Relaxed point defects in Ca5Al6O14 (Cmc21)

Each is one defect in a periodic cell, named by the atoms that it adds and removes. Nearby atoms may have rearranged, and its site needn't be the most stable one. Unless it was free, the lattice is the bulk crystal's, which may come from another functional.

O in place of one Al atom (Al23Ca20O57, charge +1), loosely relaxed in r2SCAN:
100
Lattice="0 -10.9775 0 11.2647 0 0 5.6324 -5.4888 10.2839" pbc="T T T"
Ca 5.339 -5.339 0.13
Ca 1.615 -7.513 0.408
Ca 9.687 -7.446 0.386
Ca 4.054 -1.977 0.437
Ca 7.207 -1.767 0.605
O 5.662 -10.989 1.118
O 11.249 -5.521 1.09
O 11.269 -8.785 1.344
O 5.694 -3.322 1.317
O 2.562 -11.264 1.579
O 8.755 -11.231 1.63
O 3.187 -5.751 1.586
O 8.173 -5.732 1.559
O 3.198 -8.539 1.703
O 8.116 -8.494 1.688
O 2.462 -3.053 1.672
O 8.826 -3.012 1.665
O 11.291 -1.448 1.73
O 5.642 -6.975 1.791
Al 1.64 -1.63 2.342
Al 4.025 -7.137 2.412
Al 7.277 -7.08 2.368
Al 9.69 -1.602 2.377
Al 2.756 -9.921 2.721
Al 8.554 -9.857 2.732
Al 2.922 -4.402 2.721
Al 8.394 -4.396 2.703
Al 11.279 -5.464 2.839
Al 5.655 -10.908 2.862
Al 11.274 -8.761 3.083
Al 5.682 -3.277 3.066
O 5.733 -12.558 3.531
O 7.09 -10.224 3.644
O 11.278 -7.074 3.588
O 9.848 -4.772 3.623
O 12.728 -4.793 3.622
O 4.201 -10.299 3.653
O 9.865 -9.499 3.829
O 12.687 -9.545 3.782
O 7.076 -4.051 3.788
O 4.237 -3.973 3.793
O 13.095 -12.677 4.074
O 9.533 -12.617 4.109
O 3.836 -7.117 4.134
O 7.442 -7.098 4.107
Ca 3.92 -12.269 4.985
Ca 7.485 -12.111 5.012
Ca 13.053 -6.661 5.038
Ca 9.488 -6.648 5.032
Ca 11.484 -11.289 5.11
Ca 5.625 -5.773 5.132
Ca 7.179 -8.94 5.548
Ca 9.686 -3.49 5.547
Ca 3.907 -9.098 5.63
Ca 12.875 -3.532 5.579
O 5.655 -10.915 6.23
O 11.282 -5.421 6.259
O 13.755 -10.939 6.435
O 11.283 -13.16 6.495
O 5.577 -7.678 6.496
O 8.203 -5.212 6.722
O 14.494 -13.469 6.839
O 8.06 -13.423 6.809
O 8.771 -10.696 6.789
O 13.738 -7.845 6.801
O 14.347 -5.206 6.791
O 8.862 -7.938 6.853
O 5.65 -4.109 6.908
O 11.298 -9.651 7.072
Al 7.266 -14.865 7.498
Al 15.314 -14.871 7.534
Al 9.55 -9.357 7.624
O 12.572 -9.407 7.704
Al 13.969 -12.062 7.775
Al 8.494 -12.082 7.868
Al 14.14 -6.557 7.912
Al 8.383 -6.544 7.864
Al 5.616 -10.988 7.964
Al 11.275 -5.509 8.001
Al 11.259 -13.178 8.227
Al 5.609 -7.69 8.228
O 11.276 -14.864 8.739
O 15.379 -11.578 8.736
O 5.647 -9.378 8.736
O 7.032 -11.698 8.782
O 9.838 -6.196 8.797
O 12.688 -6.206 8.849
O 12.675 -12.39 8.918
O 7.032 -6.909 8.908
O 9.818 -12.45 8.953
O 12.521 -9.356 9.026
O 15.434 -7.013 9.003
O 7.448 -14.828 9.237
O 15.139 -14.828 9.269
O 9.42 -9.346 9.331
Ca 9.494 -15.283 10.185
Ca 13.058 -15.196 10.168
Ca 7.362 -9.806 10.214
Ca 15.174 -9.758 10.19
Ca 5.658 -16.197 10.277

O in place of one Al atom (Al23Ca20O57, charge -1), loosely relaxed in r2SCAN:
100
Lattice="0 -10.9775 0 11.2647 0 0 5.6324 -5.4888 10.2839" pbc="T T T"
Ca 5.39 -5.245 0.016
Ca 1.589 -7.508 0.419
Ca 9.672 -7.422 0.369
Ca 3.93 -1.957 0.435
Ca 7.097 -1.874 0.485
O 5.622 -11.021 1.107
O 11.239 -5.579 1.093
O 11.258 -8.797 1.351
O 5.515 -3.292 1.351
O 8.185 -5.738 1.535
O 2.493 -11.245 1.591
O 8.711 -11.218 1.584
O 8.076 -8.494 1.648
O 3.135 -5.735 1.585
O 8.774 -3.021 1.595
O 3.209 -8.523 1.688
O 5.641 -6.914 1.722
O 2.367 -3.035 1.692
O 11.229 -1.427 1.743
Al 7.264 -7.064 2.33
Al 9.607 -1.609 2.335
Al 4.038 -7.096 2.363
Al 1.568 -1.604 2.379
Al 2.757 -9.9 2.715
Al 8.516 -9.852 2.697
Al 2.881 -4.382 2.718
Al 8.382 -4.388 2.667
Al 11.263 -5.478 2.837
Al 5.645 -10.938 2.85
Al 11.246 -8.767 3.088
Al 5.619 -3.279 3.08
O 5.732 -12.569 3.563
O 4.197 -10.302 3.633
O 7.069 -10.229 3.624
O 11.274 -7.082 3.596
O 9.825 -4.774 3.603
O 12.695 -4.788 3.623
O 7.01 -4.125 3.715
O 12.688 -9.512 3.78
O 9.799 -9.447 3.807
O 4.165 -3.941 3.825
O 9.355 -12.737 4.04
O 13.084 -12.649 4.093
O 3.895 -7.089 4.082
O 7.445 -7.115 4.07
Ca 3.908 -12.247 5.007
Ca 7.463 -12.104 5.042
Ca 13.111 -6.685 5.035
Ca 9.487 -6.636 5.013
Ca 5.633 -5.801 5.113
Ca 11.813 -11.142 5.378
Ca 7.256 -8.974 5.532
Ca 9.744 -3.453 5.522
Ca 12.937 -3.551 5.588
Ca 3.946 -9.103 5.684
O 5.707 -10.915 6.239
O 11.288 -5.411 6.24
O 13.858 -10.94 6.402
O 11.34 -13.153 6.493
O 5.715 -7.68 6.482
O 13.861 -7.804 6.711
O 8.232 -5.246 6.723
O 8.087 -13.452 6.818
O 14.557 -13.464 6.837
O 8.721 -10.712 6.807
O 8.962 -7.966 6.84
O 14.368 -5.148 6.77
O 5.689 -4.134 6.903
Al 7.3 -14.898 7.499
Al 15.352 -14.862 7.532
O 11.234 -10.049 7.545
Al 14.003 -12.032 7.742
Al 9.558 -9.412 7.667
Al 14.182 -6.569 7.83
Al 8.501 -12.103 7.879
Al 8.439 -6.589 7.852
Al 5.636 -10.987 7.969
O 12.237 -9.043 8.011
Al 11.313 -5.52 7.98
Al 11.304 -13.181 8.227
Al 5.657 -7.681 8.21
O 11.284 -14.874 8.722
O 15.42 -11.603 8.727
O 5.614 -9.37 8.729
O 7.041 -11.71 8.796
O 9.876 -6.201 8.793
O 12.748 -6.168 8.807
O 9.836 -12.484 8.95
O 12.761 -12.492 8.916
O 7.102 -6.953 8.918
O 15.518 -6.914 8.937
O 7.468 -14.838 9.24
O 15.209 -14.812 9.271
O 12.726 -9.376 9.349
O 9.285 -9.306 9.364
Ca 14.98 -9.739 10.032
Ca 13.119 -15.225 10.106
Ca 9.531 -15.264 10.163
Ca 7.28 -9.808 10.244
Ca 5.651 -16.203 10.265

O in place of one Al atom (Al23Ca20O57, charge -3), loosely relaxed in r2SCAN:
100
Lattice="0 -10.9775 0 11.2647 0 0 5.6324 -5.4888 10.2839" pbc="T T T"
Ca 0.35 -10.802 0.114
Ca 3.809 -9.988 0.175
Ca 1.67 -7.577 0.419
Ca 9.707 -7.464 0.438
Ca 4.024 -2.045 0.399
Ca 7.253 -1.936 0.438
O 5.777 -11.085 1.11
O 11.22 -5.435 1.08
O 2.492 -11.477 1.185
O 11.266 -8.792 1.33
O 5.659 -3.33 1.33
O 3.364 -8.359 1.465
O 3.097 -5.673 1.513
O 8.825 -11.257 1.579
O 8.252 -5.782 1.623
O 8.06 -8.522 1.703
O 2.455 -3.076 1.72
O 8.846 -3.032 1.695
O 5.675 -6.706 1.797
O 11.315 -1.49 1.822
Al 4.022 -7.026 2.277
Al 1.722 -1.558 2.341
Al 7.259 -7.072 2.375
Al 9.697 -1.621 2.392
Al 8.622 -9.899 2.692
Al 2.894 -4.431 2.736
Al 8.398 -4.403 2.712
Al 11.247 -5.412 2.812
Al 5.752 -10.951 2.855
Al 11.365 -8.77 3.076
Al 5.639 -3.296 3.066
O 12.721 -9.862 3.477
O 11.233 -7.043 3.474
O 5.703 -12.603 3.561
O 7.251 -10.379 3.648
O 12.677 -4.761 3.643
O 9.826 -4.776 3.667
O 4.559 -10.174 3.791
O 9.92 -9.498 3.776
O 7.052 -4.073 3.77
O 4.219 -4.022 3.807
O 3.721 -6.89 4.006
O 9.539 -12.663 4.128
O 13.167 -12.623 4.09
O 7.367 -7.163 4.115
O 12.532 -9.004 4.744
Ca 7.47 -12.228 5.032
Ca 3.941 -11.991 4.992
Ca 9.431 -6.748 4.966
Ca 11.408 -11.198 5.115
Ca 12.906 -6.615 5.054
Ca 5.539 -5.765 5.084
Ca 3.629 -8.845 5.169
Ca 6.978 -9.092 5.518
Ca 13.011 -3.433 5.501
Ca 9.782 -3.529 5.589
O 5.756 -11.153 6.296
O 11.25 -5.428 6.266
O 5.382 -7.729 6.388
O 11.395 -13.179 6.488
O 8.639 -10.73 6.711
O 8.233 -5.245 6.677
O 8.149 -13.478 6.847
O 14.58 -13.408 6.808
O 13.765 -10.727 6.767
O 8.753 -7.999 6.759
O 14.415 -5.214 6.767
O 13.547 -7.894 6.874
O 5.692 -4.103 6.892
O 11.197 -9.696 7.07
Al 7.315 -14.912 7.498
Al 15.352 -14.85 7.523
Al 9.55 -9.414 7.496
Al 12.839 -9.382 7.526
Al 8.378 -6.608 7.797
Al 8.523 -12.069 7.85
Al 14.051 -12.087 7.859
Al 14.117 -6.571 7.87
Al 5.678 -11.064 8.008
Al 11.224 -5.494 8.012
Al 5.538 -7.745 8.118
Al 11.291 -13.199 8.225
O 5.706 -9.413 8.666
O 6.937 -6.888 8.729
O 9.829 -6.289 8.74
O 11.166 -14.868 8.766
O 9.937 -12.281 8.835
O 7.097 -11.741 8.832
O 15.474 -11.662 8.81
O 12.693 -6.121 8.805
O 12.761 -12.55 8.957
O 15.378 -7.124 8.951
O 7.489 -14.88 9.224
O 15.12 -14.798 9.241
O 9.359 -9.319 9.229
O 13.041 -9.361 9.269
Ca 13.05 -15.208 10.139
Ca 15.139 -9.709 10.115
Ca 11.211 -10.675 10.204
Ca 7.394 -9.843 10.24

O in place of one Al atom (Al23Ca20O57, charge -5), loosely relaxed in r2SCAN:
100
Lattice="0 -10.9775 0 11.2647 0 0 5.6324 -5.4888 10.2839" pbc="T T T"
Ca 1.703 -4.16 0.063
Ca 0.332 -10.761 0.216
Ca 3.758 -9.964 0.202
Ca 1.663 -7.475 0.495
Ca 9.752 -7.392 0.522
Ca 4.035 -1.992 0.454
Ca 7.296 -1.913 0.495
O 2.409 -11.47 1.135
O 5.762 -11.118 1.117
O 11.251 -5.443 1.075
O 11.321 -8.761 1.347
O 5.68 -3.322 1.347
O 3.378 -8.319 1.488
O 11.321 -2.208 1.453
O 8.892 -11.192 1.594
O 3.099 -5.611 1.558
O 8.007 -8.483 1.676
O 8.279 -5.749 1.671
O 5.67 -6.635 1.768
O 2.568 -2.978 1.812
O 8.8 -2.934 1.794
Al 4.029 -6.971 2.284
Al 1.519 -1.481 2.334
Al 7.239 -7.024 2.369
Al 9.979 -1.483 2.405
Al 8.597 -9.836 2.7
Al 8.435 -4.349 2.75
O 11.396 -11.072 2.766
Al 11.274 -5.432 2.816
Al 2.915 -4.36 2.786
Al 5.735 -10.993 2.863
Al 11.411 -9.074 3.1
Al 5.685 -3.32 3.084
O 11.249 -7.085 3.376
O 5.793 -12.632 3.587
O 7.204 -10.346 3.63
O 4.434 -10.321 3.722
O 9.853 -4.806 3.687
O 12.704 -4.784 3.661
O 9.74 -9.209 3.843
O 7.061 -4.129 3.808
O 4.26 -4.007 3.864
O 3.773 -6.899 4.018
O 9.595 -12.707 4.139
O 13.173 -12.69 4.101
O 7.306 -7.167 4.108
O 12.625 -9.115 4.383
Ca 9.47 -6.959 4.79
Ca 12.854 -6.808 4.935
Ca 7.57 -12.184 5.017
Ca 3.959 -12.122 4.973
Ca 11.556 -11.25 5.099
Ca 3.563 -8.933 5.082
Ca 5.544 -5.768 5.112
Ca 7.005 -9.075 5.541
Ca 9.782 -3.568 5.601
Ca 13.002 -3.519 5.56
O 5.758 -11.127 6.311
O 11.329 -5.413 6.286
O 5.391 -7.73 6.375
O 11.405 -13.218 6.517
O 8.643 -10.679 6.741
O 8.256 -5.16 6.709
O 13.751 -10.725 6.772
O 8.778 -7.953 6.754
O 13.572 -7.898 6.843
O 14.456 -5.183 6.805
O 8.156 -13.42 6.869
O 14.575 -13.393 6.853
O 5.706 -4.048 6.924
O 11.218 -9.638 7.112
Al 7.325 -14.851 7.538
Al 9.562 -9.363 7.519
Al 15.371 -14.82 7.569
Al 12.874 -9.361 7.552
Al 8.403 -6.552 7.773
Al 14.118 -6.57 7.84
Al 8.52 -12.017 7.887
Al 14.072 -12.049 7.897
Al 5.69 -11.011 8.032
Al 11.247 -5.476 8.028
Al 5.55 -7.695 8.102
Al 11.3 -13.187 8.248
O 5.744 -9.353 8.66
O 6.938 -6.806 8.672
O 9.84 -6.256 8.748
O 11.19 -14.854 8.811
O 9.955 -12.242 8.841
O 15.485 -11.592 8.845
O 12.713 -6.122 8.809
O 7.107 -11.673 8.872
O 15.377 -7.103 8.929
O 12.756 -12.501 8.97
O 7.488 -14.798 9.26
O 15.134 -14.733 9.281
O 9.347 -9.265 9.251
O 13.109 -9.317 9.29
Ca 13.092 -15.215 10.151
Ca 11.233 -10.624 10.193
Ca 15.276 -9.51 10.234

O in place of one Al atom (Al23Ca20O57, charge -2, atomic moments summing to 0.9 μB), loosely relaxed in r2SCAN:
100
Lattice="0 -10.9775 0 11.2647 0 0 5.6324 -5.4888 10.2839" pbc="T T T"
Ca 0.291 -10.799 0.065
Ca 3.784 -9.961 0.197
Ca 1.579 -7.519 0.369
Ca 9.624 -7.48 0.379
Ca 4.03 -2.027 0.416
Ca 7.231 -1.969 0.439
O 5.752 -11.094 1.124
O 11.241 -5.487 1.081
O 2.479 -11.454 1.191
O 11.203 -8.769 1.262
O 5.642 -3.346 1.361
O 3.135 -5.683 1.535
O 8.783 -11.301 1.568
O 3.167 -8.382 1.591
O 8.176 -5.802 1.608
O 8.088 -8.559 1.725
O 2.444 -3.064 1.734
O 8.828 -3.07 1.695
O 5.636 -6.889 1.784
O 11.284 -1.488 1.784
Al 3.986 -7.063 2.34
Al 1.684 -1.543 2.319
Al 7.244 -7.131 2.384
Al 9.677 -1.655 2.376
Al 8.641 -9.95 2.69
Al 2.895 -4.425 2.737
Al 8.363 -4.437 2.713
Al 11.245 -5.443 2.815
Al 5.749 -10.94 2.87
Al 11.349 -8.745 2.984
Al 5.622 -3.286 3.095
O 12.962 -9.597 3.211
O 11.244 -7.073 3.52
O 5.687 -12.59 3.586
O 12.673 -4.774 3.638
O 7.262 -10.373 3.666
O 10.033 -9.641 3.711
O 9.811 -4.806 3.65
O 4.526 -10.15 3.758
O 7.032 -4.085 3.789
O 4.191 -3.999 3.833
O 9.516 -12.687 4.119
O 13.069 -12.513 4.079
O 7.399 -7.168 4.121
O 3.747 -6.92 4.066
O 12.743 -9.104 4.55
Ca 7.442 -12.228 5.047
Ca 3.887 -11.954 4.965
Ca 9.442 -6.698 5.014
Ca 12.947 -6.605 5.075
Ca 5.578 -5.746 5.115
Ca 11.214 -11.282 5.168
Ca 3.811 -8.852 5.312
Ca 7.057 -9.069 5.539
Ca 12.979 -3.403 5.478
Ca 9.744 -3.552 5.592
O 5.752 -11.05 6.276
O 11.236 -5.421 6.273
O 5.481 -7.694 6.424
O 11.347 -13.196 6.508
O 8.754 -10.745 6.684
O 8.21 -5.241 6.695
O 14.383 -5.208 6.743
O 14.564 -13.397 6.775
O 13.81 -10.697 6.775
O 8.775 -7.989 6.784
O 8.137 -13.468 6.854
O 11.244 -9.602 6.947
O 13.595 -7.9 6.859
O 5.679 -4.097 6.906
Al 7.3 -14.896 7.514
Al 15.322 -14.847 7.499
Al 9.612 -9.393 7.492
Al 12.866 -9.372 7.53
Al 8.56 -12.063 7.847
Al 14.062 -12.078 7.841
Al 8.379 -6.599 7.824
Al 14.121 -6.557 7.87
Al 5.681 -11.027 7.994
Al 11.223 -5.488 8.024
Al 5.563 -7.725 8.156
Al 11.302 -13.211 8.252
O 5.684 -9.396 8.699
O 11.189 -14.872 8.803
O 7.124 -11.683 8.791
O 15.496 -11.674 8.785
O 6.97 -6.904 8.79
O 9.823 -6.263 8.765
O 12.683 -6.153 8.799
O 12.772 -12.522 8.946
O 9.938 -12.311 8.879
O 15.401 -7.067 8.945
O 7.475 -14.851 9.24
O 15.077 -14.811 9.216
O 9.424 -9.336 9.225
O 13.026 -9.364 9.272
Ca 15.129 -9.745 10.128
Ca 13.048 -15.278 10.175
Ca 7.416 -9.815 10.224
Ca 11.22 -10.715 10.27

O in place of one Al atom (Al23Ca20O57, charge -4, atomic moments summing to 0.9 μB), relaxed in r2SCAN:
100
Lattice="0 -10.9775 0 11.2647 0 0 5.6324 -5.4888 10.2839" pbc="T T T"
Ca 1.751 -4.233 0.016
Ca 0.391 -10.739 0.228
Ca 3.802 -9.927 0.204
Ca 4.019 -2.001 0.434
Ca 7.245 -1.956 0.441
Ca 1.654 -7.488 0.47
Ca 9.697 -7.424 0.471
O 2.496 -11.45 1.129
O 5.797 -11.118 1.115
O 11.229 -5.388 1.079
O 11.276 -8.707 1.335
O 5.662 -3.33 1.342
O 3.325 -8.32 1.519
O 8.25 -5.789 1.632
O 3.091 -5.598 1.562
O 11.311 -1.827 1.619
O 8.923 -11.201 1.651
O 7.996 -8.514 1.673
O 8.791 -3.011 1.74
O 5.647 -6.668 1.772
O 2.491 -2.967 1.78
Al 4.003 -6.972 2.295
Al 7.218 -7.061 2.361
Al 9.766 -1.63 2.391
Al 1.632 -1.384 2.394
Al 8.606 -9.827 2.724
Al 8.407 -4.42 2.727
Al 11.277 -5.417 2.815
Al 2.893 -4.325 2.771
Al 5.749 -10.991 2.861
O 11.819 -10.778 2.918
Al 11.418 -8.919 3.098
Al 5.676 -3.317 3.078
O 11.3 -7.058 3.417
O 5.812 -12.632 3.582
O 7.216 -10.344 3.646
O 4.447 -10.317 3.721
O 9.835 -4.817 3.67
O 12.691 -4.749 3.665
O 9.773 -9.189 3.836
O 7.054 -4.14 3.786
O 4.242 -3.987 3.848
O 3.775 -6.894 4.032
O 9.6 -12.677 4.132
O 13.213 -12.681 4.14
O 7.319 -7.17 4.101
O 12.641 -9.11 4.386
Ca 9.471 -6.946 4.821
Ca 7.552 -12.172 5.04
Ca 3.992 -12.119 4.987
Ca 12.913 -6.717 4.972
Ca 3.612 -8.921 5.097
Ca 5.55 -5.764 5.113
Ca 11.528 -11.241 5.166
Ca 7.002 -9.068 5.542
Ca 9.775 -3.59 5.604
Ca 12.999 -3.49 5.56
O 5.762 -11.121 6.302
O 11.313 -5.417 6.276
O 5.388 -7.73 6.391
O 11.385 -13.216 6.52
O 8.655 -10.702 6.733
O 8.241 -5.181 6.705
O 14.577 -13.413 6.849
O 13.735 -10.739 6.763
O 8.754 -7.964 6.762
O 13.567 -7.915 6.827
O 14.451 -5.216 6.793
O 8.158 -13.438 6.86
O 5.702 -4.06 6.918
O 11.207 -9.633 7.044
Al 7.32 -14.863 7.533
Al 9.561 -9.373 7.501
Al 12.85 -9.373 7.524
Al 15.364 -14.848 7.56
Al 8.386 -6.562 7.786
Al 14.118 -6.599 7.842
Al 14.059 -12.069 7.877
Al 8.532 -12.04 7.88
Al 5.695 -11.025 8.019
Al 11.239 -5.489 8.018
Al 5.543 -7.712 8.12
Al 11.301 -13.202 8.254
O 5.74 -9.375 8.67
O 6.927 -6.822 8.704
O 9.835 -6.265 8.743
O 11.199 -14.87 8.806
O 15.48 -11.61 8.817
O 12.703 -6.149 8.794
O 9.952 -12.268 8.855
O 7.111 -11.688 8.855
O 15.348 -7.169 8.947
O 12.762 -12.517 8.969
O 9.374 -9.293 9.235
O 7.497 -14.805 9.256
O 15.125 -14.776 9.272
O 13.053 -9.343 9.265
Ca 13.085 -15.248 10.149
Ca 15.189 -9.619 10.137
Ca 11.206 -10.654 10.21

O in place of one Al atom (Al23Ca20O57, charge +2, atomic moments summing to 0.8 μB), loosely relaxed in r2SCAN:
100
Lattice="0 -10.9775 0 11.2647 0 0 5.6324 -5.4888 10.2839" pbc="T T T"
Ca 5.327 -5.342 0.128
Ca 1.617 -7.497 0.402
Ca 4.024 -1.949 0.428
Ca 9.716 -7.502 0.455
Ca 7.165 -1.801 0.603
O 5.649 -10.989 1.107
O 11.275 -5.535 1.099
O 5.656 -3.342 1.306
O 11.306 -8.812 1.37
O 2.523 -11.259 1.585
O 8.701 -11.254 1.625
O 8.182 -5.76 1.562
O 3.2 -5.731 1.587
O 8.792 -3.042 1.646
O 3.183 -8.525 1.726
O 8.102 -8.524 1.703
O 2.443 -3.039 1.687
O 11.255 -1.441 1.748
O 5.638 -6.983 1.791
Al 9.642 -1.629 2.345
Al 4.02 -7.121 2.415
Al 7.272 -7.098 2.371
Al 1.607 -1.623 2.356
Al 2.737 -9.924 2.726
Al 8.535 -9.889 2.743
Al 2.912 -4.392 2.728
Al 8.378 -4.417 2.703
Al 11.277 -5.466 2.845
Al 5.647 -10.912 2.851
Al 5.664 -3.291 3.049
Al 11.286 -8.77 3.106
O 5.731 -12.568 3.498
O 4.193 -10.313 3.641
O 11.26 -7.08 3.598
O 9.842 -4.766 3.619
O 12.723 -4.799 3.631
O 7.072 -10.237 3.672
O 9.872 -9.551 3.819
O 12.692 -9.547 3.83
O 7.051 -4.072 3.78
O 4.208 -3.927 3.811
O 9.467 -12.637 4.081
O 13.023 -12.642 4.096
O 3.836 -7.08 4.141
O 7.447 -7.106 4.111
Ca 3.889 -12.352 4.916
Ca 7.433 -12.161 5.002
Ca 11.229 -11.33 4.981
Ca 9.486 -6.622 5.042
Ca 13.034 -6.649 5.041
Ca 5.659 -5.75 5.141
Ca 3.989 -8.999 5.535
Ca 7.235 -8.917 5.541
Ca 9.658 -3.503 5.554
Ca 12.827 -3.519 5.575
O 5.571 -10.979 6.259
O 11.27 -5.396 6.256
O 11.241 -13.119 6.465
O 14.279 -10.858 6.544
O 5.608 -7.681 6.496
O 8.179 -5.203 6.715
O 14.466 -13.517 6.841
O 8.053 -13.413 6.812
O 8.845 -10.695 6.759
O 13.675 -7.911 6.823
O 14.342 -5.272 6.793
O 8.877 -7.916 6.858
O 5.639 -4.109 6.913
O 11.348 -9.516 6.993
Al 7.253 -14.851 7.506
Al 15.299 -14.916 7.538
Al 9.574 -9.331 7.612
O 12.573 -9.35 7.698
Al 14.09 -12.118 7.831
Al 8.539 -12.075 7.855
Al 14.128 -6.596 7.935
Al 8.378 -6.523 7.871
Al 5.63 -11.014 8.009
Al 11.276 -5.481 7.999
Al 11.289 -13.139 8.199
Al 5.614 -7.71 8.233
O 11.352 -14.827 8.725
O 5.641 -9.398 8.738
O 12.663 -12.228 8.821
O 7.091 -11.667 8.767
O 15.469 -11.691 8.829
O 12.668 -6.235 8.839
O 9.829 -6.14 8.797
O 7.039 -6.933 8.919
O 9.84 -12.465 8.958
O 12.437 -9.127 8.987
O 15.43 -7.049 8.999
O 7.455 -14.821 9.241
O 15.133 -14.856 9.275
O 9.435 -9.345 9.313
Ca 13.082 -15.268 10.196
Ca 9.528 -15.218 10.179
Ca 7.38 -9.793 10.212
Ca 15.201 -9.811 10.223
Ca 5.703 -16.206 10.283

Ca in place of one O atom (Al24Ca21O55, charge +2), loosely relaxed in r2SCAN:
100
Lattice="0 -10.9775 0 11.2647 0 0 5.6324 -5.4888 10.2839" pbc="T T T"
Ca 11.214 -10.701 0.032
Ca 5.32 -5.471 0.148
Ca 1.542 -7.454 0.43
Ca 9.703 -7.444 0.43
Ca 3.905 -1.71 0.696
Ca 7.334 -1.57 0.784
O 5.622 -10.903 1.107
O 11.286 -5.537 1.098
O 5.654 -3.182 1.149
O 11.252 -8.805 1.397
O 3.235 -5.742 1.543
O 8.161 -5.741 1.571
O 2.504 -11.238 1.67
O 8.847 -11.199 1.693
O 3.136 -8.505 1.722
O 8.107 -8.492 1.699
O 2.417 -3.039 1.693
O 8.855 -2.997 1.688
O 5.633 -7.039 1.788
O 11.289 -1.442 1.753
Al 4.013 -7.135 2.422
Al 7.273 -7.082 2.379
Al 1.59 -1.633 2.422
Al 9.722 -1.618 2.432
Al 2.906 -4.419 2.691
Al 8.409 -4.394 2.691
Al 2.708 -9.871 2.766
Al 8.554 -9.831 2.756
Al 11.287 -5.463 2.846
Al 5.623 -10.841 2.857
Al 5.66 -3.246 2.946
Al 11.255 -8.754 3.133
O 5.655 -12.528 3.43
O 7.079 -10.236 3.636
O 11.288 -7.066 3.602
O 9.846 -4.779 3.629
O 12.747 -4.82 3.628
O 4.182 -10.235 3.66
O 4.269 -4.006 3.687
O 7.052 -3.99 3.703
O 12.659 -9.53 3.856
O 9.819 -9.434 3.893
O 13.062 -12.655 4.137
O 3.842 -7.106 4.143
O 7.424 -7.084 4.113
O 9.526 -12.634 4.15
Ca 3.882 -12.194 5.016
Ca 7.427 -12.179 4.994
Ca 9.494 -6.69 5.022
Ca 11.346 -11.283 5.122
Ca 13.046 -6.691 5.07
Ca 5.652 -5.739 5.098
Ca 7.202 -8.963 5.523
Ca 4.094 -8.975 5.564
Ca 9.678 -3.522 5.565
Ca 12.886 -3.535 5.558
O 5.641 -10.915 6.216
O 11.269 -5.451 6.24
O 11.286 -13.168 6.479
O 5.661 -7.63 6.506
O 8.729 -10.85 6.648
O 13.772 -10.897 6.602
O 8.013 -13.499 6.814
O 14.539 -13.507 6.806
O 8.845 -8.016 6.822
O 8.239 -5.267 6.807
O 14.291 -5.262 6.802
O 13.718 -8.022 6.852
O 5.639 -4.225 6.939
O 11.295 -9.495 7.05
Al 9.568 -9.527 7.383
Al 7.245 -14.934 7.537
Al 15.295 -14.938 7.535
Al 13.045 -9.568 7.499
Al 14.036 -12.167 7.847
Al 8.472 -12.146 7.839
Al 8.403 -6.657 7.877
Al 14.143 -6.641 7.899
Al 5.625 -11.003 7.96
Al 11.259 -5.475 7.965
Al 11.259 -13.208 8.193
Al 5.643 -7.687 8.24
O 11.178 -14.885 8.705
O 5.595 -9.385 8.708
O 7.068 -11.663 8.773
O 15.461 -11.689 8.765
O 9.903 -6.328 8.81
O 12.646 -6.269 8.832
O 9.829 -12.471 8.923
O 12.747 -12.659 8.959
Ca 11.332 -8.222 9.032
O 7.113 -7.041 8.99
O 15.489 -6.935 8.971
O 9.465 -9.428 9.155
O 7.411 -14.829 9.276
O 15.116 -14.828 9.271
Ca 13.017 -15.01 10.088
Ca 7.371 -9.72 10.131
Ca 9.45 -15.181 10.172
Ca 15.102 -9.782 10.161
